Relaxed structures: Pm-3m FeRh(110) on Fm-3m TaN(100)

3 cells of FeRh(110) on 4 of TaN(100), with [1-10] along [001]; the film is strained by +4.0% and −2.0% in the plane and −1.1% along its normal. The learned potential PET-MAD placed the film on the substrate, for up to three pairs of terminations. DFT then relaxed up to 6 Å on each side of the interface, with the rest of the substrate held and the rest of the film rigid, and the same atoms of each slab alone.

The interface (18 Fe, 24 N, 18 Rh and 24 Ta atoms), relaxed in r2SCAN+rVV10:
84
Lattice="3.1032 3.1032 0 -6.2063 6.2063 0 0 0 38.4" pbc="T T F"
N -0.277 3.003 7.014
N 2.826 3.003 7.014
N -3.381 6.106 7.014
N -0.277 6.106 7.014
Ta 1.272 1.448 7.375
Ta -1.831 4.551 7.375
Ta 1.272 4.551 7.375
Ta -1.831 7.654 7.375
Ta -0.238 3.025 9.3
Ta 2.865 3.025 9.3
Ta -3.341 6.128 9.3
Ta -0.238 6.128 9.3
N 1.314 1.476 9.551
N -1.789 4.58 9.551
N 1.314 4.58 9.551
N -1.789 7.683 9.551
N -0.301 3.011 11.555
N 2.802 3.011 11.555
N -3.404 6.114 11.555
N -0.301 6.114 11.555
Ta 1.259 1.462 11.766
Ta -1.844 4.565 11.766
Ta 1.259 4.565 11.766
Ta -1.844 7.668 11.766
Ta -0.08 3.007 13.823
Ta 2.625 3.028 13.847
N -1.603 4.549 13.838
N 1.257 4.801 13.836
Ta -3.37 5.922 13.822
Ta -0.295 6.313 13.837
N -4.921 7.439 13.839
N -2.065 7.688 13.837
Ta 1.249 1.554 15.942
Ta 1.301 4.494 15.945
Ta -1.919 4.597 15.947
Ta -1.753 7.629 15.943
N -0.32 3.047 16.087
N 2.872 2.992 16.103
N -0.255 6.069 16.094
N -3.421 6.156 16.089
N 1.298 1.498 18.047
N -1.858 4.551 18.029
N 1.262 4.565 18.048
N -1.817 7.647 18.046
Ta -0.276 3.012 18.615
Ta 2.863 3.046 18.561
Ta -3.39 6.133 18.617
Ta -0.325 6.063 18.597
Fe 2.063 2.178 20.752
Rh -2.423 3.874 20.796
Fe 0.092 4.356 20.775
Fe -1.976 6.409 20.784
Rh -0.471 1.642 20.861
Rh -4.698 5.849 20.855
Fe 0.587 0.704 22.944
Fe -1.49 2.778 22.887
Rh 1.09 3.278 22.919
Fe -3.546 4.836 22.88
Rh -0.948 5.378 22.926
Rh -3.049 7.414 22.922
Rh -0.456 1.741 25.015
Fe 2.139 2.259 24.998
Rh -2.517 3.809 25.005
Fe 0.065 4.322 25.001
Rh -4.584 5.868 25.013
Fe -2.002 6.39 25.002
Fe 0.582 0.701 27.104
Fe -1.486 2.77 27.104
Rh 1.1 3.287 27.104
Fe -3.555 4.839 27.104
Rh -0.969 5.356 27.104
Rh -3.038 7.425 27.104
Rh -0.452 1.736 29.191
Fe 2.134 2.253 29.191
Rh -2.521 3.804 29.191
Fe 0.065 4.322 29.191
Rh -4.59 5.873 29.191
Fe -2.003 6.39 29.191
Fe 0.582 0.701 31.278
Fe -1.486 2.77 31.278
Rh 1.1 3.287 31.278
Fe -3.555 4.839 31.278
Rh -0.969 5.356 31.278
Rh -3.038 7.425 31.278

The strained slab of Pm-3m FeRh(110) alone (18 Fe and 18 Rh atoms), relaxed in r2SCAN+rVV10:
36
Lattice="3.1032 3.1032 0 -6.2063 6.2063 0 0 0 24" pbc="T T F"
Fe 2.115 2.234 6.704
Fe 0.046 4.302 6.704
Fe -2.023 6.371 6.704
Rh -0.472 1.716 6.855
Rh -2.54 3.785 6.855
Rh -4.609 5.854 6.855
Fe 0.564 0.683 8.825
Fe -1.505 2.751 8.825
Rh 1.08 3.268 8.836
Fe -3.574 4.82 8.825
Rh -0.988 5.337 8.836
Rh -3.057 7.406 8.836
Rh -0.467 1.721 10.946
Fe 2.118 2.237 10.943
Rh -2.536 3.789 10.946
Fe 0.05 4.306 10.943
Rh -4.604 5.858 10.946
Fe -2.019 6.375 10.943
Fe 0.567 0.686 13.043
Fe -1.502 2.755 13.043
Rh 1.084 3.272 13.043
Fe -3.571 4.824 13.043
Rh -0.985 5.341 13.043
Rh -3.053 7.41 13.043
Rh -0.467 1.72 15.13
Fe 2.119 2.238 15.13
Rh -2.536 3.789 15.13
Fe 0.05 4.306 15.13
Rh -4.605 5.858 15.13
Fe -2.019 6.375 15.13
Fe 0.567 0.686 17.217
Fe -1.502 2.755 17.217
Rh 1.084 3.272 17.217
Fe -3.571 4.824 17.217
Rh -0.985 5.341 17.217
Rh -3.053 7.41 17.217
